Relaxed point defects in LaSrInS3Se (Pnma)

Each is one defect in a periodic cell, named by the atoms that it adds and removes. Nearby atoms may have rearranged, and its site needn't be the most stable one. Unless it was free, the lattice is the bulk crystal's, which may come from another functional.

In in place of one Sr atom (In13La12S36Se12Sr11, charge +1), relaxed in r2SCAN+rVV10:
84
Lattice="11.6512 0 0 0 12.1248 0 0 0 14.7246" pbc="T T T"
Se 1.644 3.029 0.227
Se 1.643 11.114 0.224
Se 1.662 7.068 0.27
S 4.905 3.032 1.429
S 4.901 7.071 1.432
S 4.905 11.113 1.429
Sr 7.066 1.009 1.487
Sr 7.055 5.05 1.503
Sr 7.055 9.094 1.503
In 10.971 3.059 1.655
In 11.004 7.069 1.691
In 10.97 11.081 1.654
La 3.105 1.009 2.357
La 3.096 5.044 2.393
La 3.097 9.099 2.393
S 8.712 3.031 2.885
S 8.701 7.072 2.891
S 8.712 11.114 2.886
S 0.166 1.005 3.057
S 0.134 5.038 3.078
S 0.135 9.102 3.077
S 5.972 1.009 4.323
S 5.91 5.009 4.319
S 5.91 9.13 4.319
S 2.868 7.072 4.508
S 2.798 2.849 4.645
S 2.798 11.293 4.643
La 8.882 1.01 5.023
La 8.97 5.051 4.997
La 8.97 9.09 4.995
In 1 1.009 5.611
In 5.177 2.997 5.744
In 5.17 7.07 5.674
In 5.177 11.144 5.741
S 10.828 2.928 5.912
Sr 1.273 5.019 5.908
Sr 1.273 9.124 5.909
S 10.827 11.213 5.909
S 10.778 7.071 5.967
Se 7.573 3.094 7.115
Se 7.482 7.077 7.107
Se 7.569 11.055 7.114
Se 4.362 1.008 7.645
Se 4.181 5.05 7.602
Se 4.18 9.091 7.606
S 1.043 1.011 8.27
Sr 10.423 3.017 8.818
S 0.889 5.047 8.776
S 0.889 9.1 8.778
Sr 10.422 11.128 8.814
Sr 10.394 7.072 8.859
In 6.539 1.009 9.12
In 6.506 5.062 9.05
In 6.506 9.081 9.052
La 2.768 3.041 9.635
La 2.765 11.108 9.636
La 2.701 7.073 9.72
S 8.804 1.008 10.245
S 8.781 5.041 10.248
S 8.783 9.104 10.247
S 5.702 3.059 10.439
S 5.677 7.072 10.418
S 5.701 11.088 10.438
S 11.481 2.995 11.644
S 11.481 11.159 11.639
S 11.492 7.077 11.684
S 2.898 1.01 11.754
S 2.927 5.033 11.825
S 2.924 9.112 11.825
La 8.511 3.04 12.382
La 8.504 7.074 12.37
La 8.509 11.104 12.384
In 0.646 5.032 13.008
In 0.642 9.123 13.008
In 0.646 1.012 13.052
Sr 4.539 3.021 13.238
Sr 4.538 7.073 13.247
Sr 4.541 11.125 13.238
S 6.695 1.011 13.32
S 6.692 5.052 13.344
S 6.691 9.09 13.345
Se 9.989 1.012 14.535
Se 10.003 5.052 14.495
Se 9.999 9.098 14.49

In in place of one La atom (In13La11S36Se12Sr12, charge -2), relaxed in r2SCAN+rVV10:
84
Lattice="11.6512 0 0 0 12.1248 0 0 0 14.7246" pbc="T T T"
Se 1.56 3.126 0.123
Se 1.557 11.021 0.121
Se 1.671 7.072 0.251
S 4.985 3.151 1.363
S 4.933 7.075 1.419
S 4.987 10.99 1.36
Sr 6.934 1.01 1.537
Sr 7.098 5.088 1.453
Sr 7.1 9.057 1.455
In 10.971 3.025 1.689
In 11.02 7.069 1.681
In 10.976 11.116 1.693
In 3.03 1.014 2.251
La 3.15 4.991 2.35
La 3.148 9.158 2.352
S 8.677 3.063 2.867
S 8.747 7.073 2.896
S 8.68 11.085 2.862
S 11.565 1.01 3.13
S 0.154 5.039 3.059
S 0.156 9.1 3.059
S 6.048 5.08 4.336
S 6.049 9.068 4.336
S 6.105 1.012 4.392
S 2.927 7.073 4.473
S 2.953 3.101 4.556
S 2.956 11.048 4.557
La 9.026 1.007 4.949
La 8.979 5.051 5.006
La 8.977 9.094 5.003
In 5.21 3.043 5.655
In 5.19 7.075 5.689
In 5.211 11.109 5.655
Sr 1.334 1.009 5.771
Sr 1.289 5.068 5.884
Sr 1.291 9.079 5.884
S 10.8 3.043 5.955
S 10.783 7.074 5.983
S 10.802 11.099 5.956
Se 7.499 3.062 7.165
Se 7.508 7.076 7.164
Se 7.5 11.093 7.165
Se 4.188 1.009 7.619
Se 4.172 5.076 7.626
Se 4.174 9.069 7.626
S 0.897 1.01 8.698
Sr 10.387 3.025 8.835
S 0.878 5.059 8.769
S 0.877 9.091 8.769
Sr 10.384 11.123 8.834
Sr 10.392 7.073 8.875
In 6.482 1.009 9.048
In 6.491 5.052 9.054
In 6.489 9.091 9.056
La 2.707 3.032 9.681
La 2.717 7.076 9.709
La 2.711 11.115 9.682
S 8.749 1.012 10.254
S 8.768 5.046 10.261
S 8.767 9.098 10.258
S 5.667 3.032 10.426
S 5.688 7.071 10.434
S 5.671 11.114 10.428
S 11.446 3.02 11.638
S 11.445 11.13 11.635
S 11.501 7.077 11.719
S 2.9 1.011 11.813
S 2.929 5.047 11.808
S 2.929 9.099 11.809
La 8.506 3.034 12.396
La 8.502 7.073 12.389
La 8.507 11.112 12.391
In 0.615 1.01 13.035
In 0.637 5.015 13.066
In 0.634 9.136 13.063
S 6.682 1.008 13.331
Sr 4.532 3.026 13.257
S 6.674 5.06 13.283
Sr 4.526 7.074 13.256
S 6.676 9.086 13.285
Sr 4.53 11.121 13.256
Se 9.95 1.016 14.478
Se 9.92 5.087 14.505
Se 9.922 9.068 14.502

In in place of one La atom (In13La11S36Se12Sr12, charge -1, atomic moments summing to 0.7 μB), loosely relaxed in r2SCAN+rVV10:
84
Lattice="11.6512 0 0 0 12.1248 0 0 0 14.7246" pbc="T T T"
Se 1.582 3.112 0.115
Se 1.579 11.029 0.112
Se 1.658 7.071 0.248
S 4.913 3.039 1.417
S 4.916 7.075 1.411
S 4.914 11.11 1.415
Sr 7.01 1.013 1.515
Sr 7.068 5.053 1.488
Sr 7.066 9.095 1.49
In 11.003 3.023 1.672
In 10.991 7.071 1.659
In 11.001 11.125 1.67
La 3.092 5.015 2.315
La 3.091 9.136 2.312
In 3.241 1.011 2.515
S 8.721 3.035 2.873
S 8.725 7.075 2.887
S 8.72 11.114 2.871
S 0.146 1.01 3.033
S 0.146 5.046 3.055
S 0.147 9.097 3.052
S 6.043 5.06 4.338
S 6.047 9.088 4.341
S 6.099 1.011 4.378
S 2.963 3.03 4.491
S 2.922 7.076 4.455
S 2.964 11.119 4.491
La 9.021 1.01 4.977
La 8.985 5.051 5.005
La 8.987 9.096 5.004
In 5.219 3.033 5.68
In 5.192 7.074 5.678
In 5.218 11.115 5.682
Sr 1.31 1.011 5.818
Sr 1.297 5.052 5.868
Sr 1.297 9.095 5.868
S 10.805 3.035 5.951
S 10.796 7.073 5.969
S 10.807 11.112 5.952
Se 7.516 3.055 7.168
Se 7.509 7.076 7.156
Se 7.517 11.102 7.17
Se 4.189 1.009 7.595
Se 4.173 5.058 7.586
Se 4.173 9.09 7.587
S 0.887 1.012 8.718
Sr 10.378 3.029 8.841
S 0.878 5.055 8.755
S 0.879 9.091 8.756
Sr 10.379 11.117 8.84
Sr 10.39 7.073 8.872
In 6.49 5.052 9.05
In 6.49 9.096 9.048
In 6.477 1.009 9.062
La 2.697 3.032 9.686
La 2.707 7.073 9.695
La 2.697 11.116 9.687
S 8.744 1.01 10.258
S 8.757 5.052 10.271
S 8.756 9.092 10.271
S 5.652 3.036 10.419
S 5.661 7.074 10.413
S 5.652 11.11 10.42
S 11.434 3.02 11.644
S 11.435 11.127 11.642
S 11.481 7.075 11.725
S 2.899 1.01 11.806
S 2.916 5.049 11.802
S 2.915 9.095 11.8
La 8.493 3.032 12.393
La 8.488 7.073 12.403
La 8.495 11.115 12.392
In 0.618 1.009 13.026
In 0.629 5.007 13.053
In 0.627 9.138 13.052
Sr 4.518 7.074 13.238
S 6.67 1.009 13.332
Sr 4.512 3.017 13.258
S 6.654 5.048 13.319
S 6.655 9.098 13.319
Sr 4.51 11.128 13.257
Se 9.957 1.011 14.488
Se 9.922 5.07 14.509
Se 9.922 9.074 14.509
